Relaxed structures from a DFT study of N on O's site next to Si on In's site in In2O3 (Ia-3); on the In site with 6 O at a mean 2.19 Å

They can include metastable forms, forms that only their symmetry keeps from distorting, and reference structures, such as a clean host or a free molecule. Many lattices were held, and may come from another functional. Learned potentials proposed many of the starting structures, and made any amorphous part.

A supercell with the defect (63 In, 1 N, 95 O and 1 Si atoms, charge +1, net moment 1 μB), relaxed in HSE06:
160
Lattice="0 -10.157 -10.157 0 -10.157 10.157 -10.157 0 10.157" pbc="T T T"
In -2.202 -10.168 -7.624
In -0.005 -7.622 -7.269
O -0.981 -11.582 -6.393
O -1.429 -8.83 -6.047
In -2.541 -12.37 -5.08
In -0.009 -5.089 -5.073
In -0.01 -10.163 -5.049
O -1.41 -13.895 -4.097
O -3.651 -8.83 -4.112
O -4.104 -11.581 -3.768
O -0.973 -6.52 -3.734
O -1.313 -11.158 -3.601
In -2.191 -15.231 -2.547
In -2.88 -10.166 -2.536
In -2.206 -5.086 -2.536
In -5.085 -12.694 -2.205
In -0.014 -7.647 -2.19
O -3.721 -14.266 -1.419
O -6.427 -11.131 -1.419
O -1.313 -9.245 -1.389
O -0.939 -13.762 -1.328
O -4.103 -8.724 -1.348
O -0.98 -3.678 -1.348
O -1.416 -16.549 -0.973
O -3.68 -11.501 -0.989
O -1.432 -6.438 -0.978
In -0.003 -15.218 -0.01
In -2.558 -13.028 0.001
In -7.615 -12.359 0
In -10.144 -10.15 0.002
In -5.088 -10.152 -0.004
In -2.542 -7.965 0.006
In -0.002 -5.097 0.002
In -2.513 -2.865 -0.004
O -3.651 -16.598 0.982
O -1.464 -11.492 0.954
O -6.501 -8.796 0.958
O -3.662 -6.395 0.967
O -1.389 -1.34 0.992
O -0.98 -18.879 1.348
O -4.097 -13.833 1.344
O -6.048 -11.579 1.349
O -4.132 -3.605 1.326
O -1.296 -14.253 1.419
O -8.804 -11.127 1.419
O -3.745 -9.175 1.411
O -0.994 -8.707 1.358
O -6.426 -6.024 1.414
O -1.355 -4.105 1.416
In -0.035 -12.665 2.228
In -5.075 -7.611 2.187
In -2.877 -15.244 2.538
In -7.272 -10.156 2.539
In -2.209 -10.143 2.544
In -2.884 -5.074 2.542
In -5.131 -2.578 2.84
In -5.08 -12.7 2.886
In -0.003 -7.61 2.895
O -3.755 -11.129 3.631
O -3.772 -1.001 3.594
O -4.108 -16.675 3.736
O -1.345 -16.212 3.655
O -6.417 -14.266 3.67
O -9.174 -13.791 3.745
O -8.823 -9.2 3.672
O -6.052 -8.735 3.706
O -4.109 -6.496 3.731
O -1.343 -6.039 3.656
O -6.429 -4.121 3.666
O -1.011 -11.575 3.763
O -3.655 -13.903 4.104
O -6.517 -11.499 4.135
O -1.426 -8.811 4.111
O -8.743 -6.434 4.109
O -3.669 -3.737 4.091
In -2.541 -17.442 5.079
In -5.072 -15.25 5.075
In -7.607 -13.037 5.1
In -2.535 -12.359 5.075
In -5.058 -10.143 5.062
In -0.003 -10.146 5.085
In -7.608 -7.954 5.066
In -2.534 -7.267 5.074
In -5.072 -5.071 5.086
In 0 -5.074 5.067
In -7.624 -2.885 5.06
O -3.635 -8.81 6.04
O -6.504 -6.394 6.045
O -6.495 -16.594 6.052
O -1.424 -13.903 6.054
O -8.751 -11.514 6.173
O -4.055 -11.571 6.384
O -6.393 -9.127 6.437
O -9.17 -8.754 6.439
O -0.962 -6.495 6.422
O -6.058 -3.635 6.411
O -6.409 -19.362 6.486
O -3.734 -16.213 6.504
O -8.804 -14.276 6.489
O -6.041 -13.849 6.464
O -1.309 -11.128 6.513
O -3.73 -6.037 6.493
O -8.818 -4.111 6.488
In -5.077 -17.779 7.27
In -10.107 -12.736 7.309
In -5.063 -7.602 7.256
In -7.283 -15.239 7.604
In -7.902 -10.131 7.616
In -2.846 -10.141 7.607
In -7.281 -5.085 7.617
In -5.033 -12.67 7.924
In -10.151 -17.767 7.962
N -6.21 -10.977 8.485
O -8.812 -16.18 8.749
O -3.79 -14.248 8.737
O -1.317 -9.169 8.743
O -8.817 -6.089 8.735
O -6.048 -16.584 8.808
O -4.06 -8.688 8.789
O -6.057 -6.521 8.818
O -9.184 -1.423 8.808
O -8.725 -18.953 9.196
O -8.692 -11.911 9.156
O -3.567 -11.478 9.192
O -8.751 -8.883 9.194
O -6.495 -3.749 9.184
O -6.675 -13.771 9.287
In -5.09 -10.127 10.073
In -2.53 -7.956 10.148
In -7.616 -17.412 10.157
In -5.086 -15.208 10.171
Si -7.639 -12.716 10.187
In -10.123 -10.158 10.248
In -7.621 -7.302 10.158
In -5.075 -5.099 10.154
O -8.599 -13.772 11.071
O -6.517 -8.886 11.143
O -8.737 -3.746 11.129
O -6.533 -11.912 11.167
O -9.188 -16.59 11.509
O -3.772 -9.239 11.544
O -9.18 -6.514 11.495
O -6.419 -6.087 11.578
O -9.025 -11.031 11.785
In -5.079 -7.648 12.358
In -10.148 -2.536 12.362
In -7.955 -15.246 12.72
In -7.376 -10.17 12.662
In -7.952 -5.082 12.696
O -9.192 -13.838 13.854
O -8.82 -9.141 13.859
O -6.064 -8.764 13.875
O -6.508 -11.517 14.118
O -8.728 -6.4 14.264
In -5.076 -10.162 15.196
In -7.615 -7.962 15.236
O -8.71 -11.501 16.18
O -9.176 -8.736 16.598
In -10.153 -12.7 17.428
In -7.959 -10.157 17.773
